Relaxed structures from a DFT study of the reaction As4(g) → As4* (adsorption of a growth species) on clean Si(001)-2×1, with its top layer of Ge

They can include metastable forms and reference structures, such as a clean host or a free molecule. Learned potentials proposed many of the starting structures, and made any amorphous part.

A slab (As4Ge16H32Si96), relaxed in r2SCAN+rVV10 with the first 64 atoms held:
148
Lattice="15.3748 0 0 0 15.3748 0 0 0 25" pbc="T T F"
H 1.922 0.789 6
H 5.766 0.789 6
H 9.609 0.789 6
H 13.453 0.789 6
H 1.922 3.055 6
H 5.766 3.055 6
H 9.609 3.055 6
H 13.453 3.055 6
H 1.922 4.633 6
H 5.766 4.633 6
H 9.609 4.633 6
H 13.453 4.633 6
H 1.922 6.899 6
H 5.766 6.899 6
H 9.609 6.899 6
H 13.453 6.899 6
H 1.922 8.476 6
H 5.766 8.476 6
H 9.609 8.476 6
H 13.453 8.476 6
H 1.922 10.742 6
H 5.766 10.742 6
H 9.609 10.742 6
H 13.453 10.742 6
H 1.922 12.32 6
H 5.766 12.32 6
H 9.609 12.32 6
H 13.453 12.32 6
H 1.922 14.586 6
H 5.766 14.586 6
H 9.609 14.586 6
H 13.453 14.586 6
Si 1.922 1.922 6.968
Si 5.766 1.922 6.968
Si 9.609 1.922 6.968
Si 13.453 1.922 6.968
Si 1.922 5.766 6.968
Si 5.766 5.766 6.968
Si 9.609 5.766 6.968
Si 13.453 5.766 6.968
Si 1.922 9.609 6.968
Si 5.766 9.609 6.968
Si 9.609 9.609 6.968
Si 13.453 9.609 6.968
Si 1.922 13.453 6.968
Si 5.766 13.453 6.968
Si 9.609 13.453 6.968
Si 13.453 13.453 6.968
Si 0 1.922 8.327
Si 3.844 1.922 8.327
Si 7.687 1.922 8.327
Si 11.531 1.922 8.327
Si 0 5.766 8.327
Si 3.844 5.766 8.327
Si 7.687 5.766 8.327
Si 11.531 5.766 8.327
Si 0 9.609 8.327
Si 3.844 9.609 8.327
Si 7.687 9.609 8.327
Si 11.531 9.609 8.327
Si 0 13.453 8.327
Si 3.844 13.453 8.327
Si 7.687 13.453 8.327
Si 11.531 13.453 8.327
Si 3.9 0.002 9.681
Si 7.68 0.003 9.68
Si 11.569 0.001 9.684
Si 3.858 3.844 9.69
Si 7.64 3.844 9.685
Si 11.54 3.844 9.682
Si 15.319 3.844 9.686
Si 3.9 7.685 9.68
Si 7.68 7.684 9.68
Si 11.569 7.686 9.684
Si 15.352 7.69 9.689
Si 3.874 11.531 9.677
Si 7.647 11.531 9.685
Si 11.539 11.531 9.683
Si 15.32 11.531 9.686
Si 15.352 15.372 9.689
Si 1.913 11.531 10.943
Si 1.95 0.006 10.955
Si 1.893 3.844 10.969
Si 9.588 3.843 10.969
Si 1.95 7.681 10.955
Si 9.624 7.695 10.974
Si 9.59 11.531 10.976
Si 9.624 15.367 10.974
Si 5.797 0.007 11.111
Si 13.461 -0.002 11.12
Si 5.746 3.844 11.124
Si 13.423 3.844 11.119
Si 5.797 7.68 11.111
Si 13.46 7.689 11.12
Si 5.751 11.531 11.12
Si 13.421 11.531 11.121
Si 1.922 1.918 12.307
Si 9.61 1.921 12.302
Si 1.922 5.77 12.308
Si 9.61 5.767 12.301
Si 1.947 9.615 12.276
Si 9.626 9.61 12.309
Si 1.947 13.447 12.277
Si 9.626 13.451 12.308
Si 5.783 1.921 12.518
Si 13.437 1.921 12.514
Si 5.784 5.766 12.519
Si 13.436 5.766 12.515
Si 5.8 9.599 12.503
Si 13.397 9.608 12.518
Si 5.8 13.463 12.505
Si 13.397 13.454 12.518
Si 0.065 9.672 13.707
Si 0.065 13.387 13.708
Si 3.781 1.8 13.788
Si 11.451 1.79 13.804
Si 7.775 2.044 13.806
Si 0.058 2.054 13.791
Si 0.058 5.629 13.791
Si 7.775 5.643 13.806
Si 3.782 5.891 13.789
Si 11.45 5.9 13.804
Si 3.8 9.443 13.772
Si 11.409 9.531 13.82
Si 7.778 9.743 13.798
Si 7.779 13.318 13.797
Si 11.41 13.532 13.82
Si 3.8 13.622 13.773
Ge 0.938 0.022 14.612
Ge 2.912 3.845 14.602
Ge 10.594 3.845 14.607
Ge 0.938 7.662 14.61
Ge 8.648 7.696 14.609
Ge 3.088 11.533 14.607
Ge 8.649 15.366 14.607
Ge 10.801 11.532 15.004
Ge 0.631 11.529 15.145
Ge 3.327 0.013 15.409
Ge 0.527 3.842 15.4
Ge 8.213 3.843 15.414
Ge 3.326 7.679 15.409
Ge 11.026 7.703 15.405
Ge 8.23 11.53 15.397
Ge 11.026 15.361 15.405
As 13.621 11.531 16.084
As 11.051 11.534 17.546
As 13.102 10.31 18.107
As 13.104 12.756 18.105

A slab (As4Ge16H32Si96), relaxed in r2SCAN+rVV10 with the first 64 atoms held:
148
Lattice="15.3748 0 0 0 15.3748 0 0 0 25" pbc="T T F"
H 1.922 0.789 6
H 5.766 0.789 6
H 9.609 0.789 6
H 13.453 0.789 6
H 1.922 3.055 6
H 5.766 3.055 6
H 9.609 3.055 6
H 13.453 3.055 6
H 1.922 4.633 6
H 5.766 4.633 6
H 9.609 4.633 6
H 13.453 4.633 6
H 1.922 6.899 6
H 5.766 6.899 6
H 9.609 6.899 6
H 13.453 6.899 6
H 1.922 8.476 6
H 5.766 8.476 6
H 9.609 8.476 6
H 13.453 8.476 6
H 1.922 10.742 6
H 5.766 10.742 6
H 9.609 10.742 6
H 13.453 10.742 6
H 1.922 12.32 6
H 5.766 12.32 6
H 9.609 12.32 6
H 13.453 12.32 6
H 1.922 14.586 6
H 5.766 14.586 6
H 9.609 14.586 6
H 13.453 14.586 6
Si 1.922 1.922 6.968
Si 5.766 1.922 6.968
Si 9.609 1.922 6.968
Si 13.453 1.922 6.968
Si 1.922 5.766 6.968
Si 5.766 5.766 6.968
Si 9.609 5.766 6.968
Si 13.453 5.766 6.968
Si 1.922 9.609 6.968
Si 5.766 9.609 6.968
Si 9.609 9.609 6.968
Si 13.453 9.609 6.968
Si 1.922 13.453 6.968
Si 5.766 13.453 6.968
Si 9.609 13.453 6.968
Si 13.453 13.453 6.968
Si 0 1.922 8.327
Si 3.844 1.922 8.327
Si 7.687 1.922 8.327
Si 11.531 1.922 8.327
Si 0 5.766 8.327
Si 3.844 5.766 8.327
Si 7.687 5.766 8.327
Si 11.531 5.766 8.327
Si 0 9.609 8.327
Si 3.844 9.609 8.327
Si 7.687 9.609 8.327
Si 11.531 9.609 8.327
Si 0 13.453 8.327
Si 3.844 13.453 8.327
Si 7.687 13.453 8.327
Si 11.531 13.453 8.327
Si 3.888 -0.001 9.687
Si 7.673 -0.001 9.684
Si 11.585 -0.001 9.686
Si 15.361 0.002 9.681
Si 3.859 3.844 9.68
Si 7.641 3.844 9.681
Si 11.548 3.844 9.684
Si 15.324 3.844 9.682
Si 3.888 7.688 9.687
Si 7.673 7.688 9.684
Si 11.585 7.688 9.686
Si 15.361 7.685 9.681
Si 3.855 11.531 9.683
Si 7.636 11.531 9.684
Si 11.545 11.531 9.686
Si 15.322 11.531 9.682
Si 1.901 3.844 10.958
Si 9.59 3.844 10.963
Si 1.936 7.694 10.969
Si 9.633 7.689 10.964
Si 1.896 11.531 10.96
Si 9.585 11.531 10.965
Si 1.936 15.369 10.968
Si 9.633 15.373 10.964
Si 5.746 3.843 11.111
Si 13.432 3.844 11.12
Si 5.788 7.691 11.117
Si 13.483 7.689 11.122
Si 5.742 11.531 11.117
Si 13.429 11.531 11.121
Si 5.788 15.371 11.117
Si 13.482 15.373 11.122
Si 1.922 1.923 12.294
Si 9.615 1.921 12.299
Si 1.923 5.765 12.293
Si 9.616 5.766 12.299
Si 1.92 9.616 12.3
Si 9.61 9.61 12.305
Si 1.92 13.447 12.299
Si 9.61 13.452 12.305
Si 5.778 1.923 12.505
Si 13.462 1.922 12.516
Si 5.779 5.765 12.505
Si 13.462 5.765 12.517
Si 5.757 9.611 12.515
Si 13.468 9.611 12.52
Si 5.756 13.451 12.516
Si 13.468 13.451 12.52
Si 3.782 1.811 13.772
Si 11.465 1.794 13.792
Si 0.084 2.053 13.796
Si 7.767 2.051 13.79
Si 0.084 5.633 13.796
Si 7.767 5.634 13.79
Si 3.783 5.876 13.772
Si 11.464 5.895 13.792
Si 3.745 9.518 13.757
Si 11.466 9.478 13.79
Si 7.752 9.729 13.79
Si 0.085 9.766 13.807
Si 0.085 13.296 13.807
Si 7.752 13.331 13.791
Si 3.744 13.547 13.758
Si 11.466 13.586 13.791
Ge 8.623 0.001 14.605
Ge 2.911 3.844 14.617
Ge 10.602 3.844 14.602
Ge 0.933 7.7 14.579
Ge 8.623 7.685 14.605
Ge 10.616 11.532 14.6
Ge 0.934 15.362 14.579
Ge 3.057 11.533 14.938
Ge 3.315 0 15.321
Ge 3.315 7.689 15.318
Ge 11.008 0.001 15.405
Ge 0.527 3.843 15.417
Ge 8.218 3.843 15.405
Ge 11.008 7.688 15.405
Ge 8.225 11.53 15.377
Ge 0.53 11.532 15.461
As 4.072 10.195 17.123
As 4.135 12.856 17.117
As 5.954 11.482 17.957
As 3.761 11.541 19.122
